Relaxed structures: Rb6OTe2

In Rb6OTe2, a fraction x of the Rb atoms was replaced by K. Every composition used one cell of 9 atoms with 6 of these sites, and the atoms and the lattice relaxed.

Rb6OTe2 (Fm-3m), relaxed in MS0 (VASP):
{"group": "Fm-3m", "cell": {"a": 11.182}, "sites": [["O", "4a", 0, 0, 0], ["Rb", "24e", 0, 0, 0.2364], ["Te", "8c", 0.25, 0.25, 0.25]]}

Rb4K2OTe2 (I4/mmm), relaxed in PBEsol (our DFT code):
{"group": "I4/mmm", "cell": {"a": 7.604, "c": 10.988}, "sites": [["K", "4e", 0, 0, 0.2275], ["O", "2a", 0, 0, 0], ["Rb", "8h", 0.2413, 0.2413, 0], ["Te", "4d", 0, 0.5, 0.25]]}

Rb4K2OTe2 (I4/mmm), relaxed in r2SCAN+D3(BJ)-ATM (our DFT code):
{"group": "I4/mmm", "cell": {"a": 7.598, "c": 11.05}, "sites": [["K", "4e", 0, 0, 0.2271], ["O", "2a", 0, 0, 0], ["Rb", "8h", 0.2429, 0.2429, 0], ["Te", "4d", 0, 0.5, 0.25]]}

Rb4K2OTe2 (I4/mmm), relaxed in MS0 (VASP):
{"group": "I4/mmm", "cell": {"a": 7.741, "c": 11.226}, "sites": [["K", "4e", 0, 0, 0.2262], ["O", "2a", 0, 0, 0], ["Rb", "8h", 0.2401, 0.2401, 0], ["Te", "4d", 0, 0.5, 0.25]]}

Rb3K3OTe2 (Fmm2), relaxed in PBEsol (our DFT code):
{"group": "Fmm2", "cell": {"a": 10.64, "b": 10.898, "c": 10.772}, "sites": [["K", "4a", 0, 0, 0.2325], ["K", "8c", 0, 0.2289, 0.0009], ["O", "4a", 0, 0, 0.0022], ["Rb", "4a", 0, 0, 0.7608], ["Rb", "8d", 0.2432, 0, 0.0004], ["Te", "8b", 0.25, 0.25, 0.2509]]}

Rb3K3OTe2 (Fmm2), relaxed in r2SCAN+D3(BJ)-ATM (our DFT code):
{"group": "Fmm2", "cell": {"a": 10.612, "b": 10.946, "c": 10.78}, "sites": [["K", "4a", 0, 0, 0.2332], ["K", "8c", 0, 0.2288, 0.0007], ["O", "4a", 0, 0, 0.0023], ["Rb", "4a", 0, 0, 0.7596], ["Rb", "8d", 0.2453, 0, 0.0005], ["Te", "8b", 0.25, 0.25, 0.2512]]}

Rb3K3OTe2 (Fmm2), relaxed in MS0 (VASP):
{"group": "Fmm2", "cell": {"a": 10.822, "b": 11.119, "c": 10.97}, "sites": [["K", "4a", 0, 0, 0.2316], ["K", "8c", 0, 0.2278, 0.0009], ["O", "4a", 0, 0, 0.002], ["Rb", "4a", 0, 0, 0.7619], ["Rb", "8d", 0.2422, 0, 0.0006], ["Te", "8b", 0.25, 0.25, 0.2508]]}

K5RbOTe2 (I4mm), relaxed in PBEsol (our DFT code):
{"group": "I4mm", "cell": {"a": 7.56, "c": 10.539}, "sites": [["K", "2a", 0, 0, 0.2362], ["K", "8c", 0.2321, 0.2321, 0.0006], ["O", "2a", 0, 0, 0.0019], ["Rb", "2a", 0, 0, 0.7567], ["Te", "4b", 0, 0.5, 0.2514]]}

K5RbOTe2 (I4mm), relaxed in r2SCAN+D3(BJ)-ATM (our DFT code):
{"group": "I4mm", "cell": {"a": 7.567, "c": 10.51}, "sites": [["K", "2a", 0, 0, 0.2377], ["K", "8c", 0.2327, 0.2327, 0.0008], ["O", "2a", 0, 0, 0.002], ["Rb", "2a", 0, 0, 0.7546], ["Te", "4b", 0, 0.5, 0.2514]]}

K5RbOTe2 (I4mm), relaxed in MS0 (VASP):
{"group": "I4mm", "cell": {"a": 7.695, "c": 10.709}, "sites": [["K", "2a", 0, 0, 0.2356], ["K", "8c", 0.2313, 0.2313, 0.0007], ["O", "2a", 0, 0, 0.0017], ["Rb", "2a", 0, 0, 0.7575], ["Te", "4b", 0, 0.5, 0.2511]]}

K6OTe2 (Fm-3m), relaxed in MS0 (VASP):
{"group": "Fm-3m", "cell": {"a": 10.748}, "sites": [["K", "24e", 0, 0, 0.2334], ["O", "4a", 0, 0, 0], ["Te", "8c", 0.25, 0.25, 0.25]]}
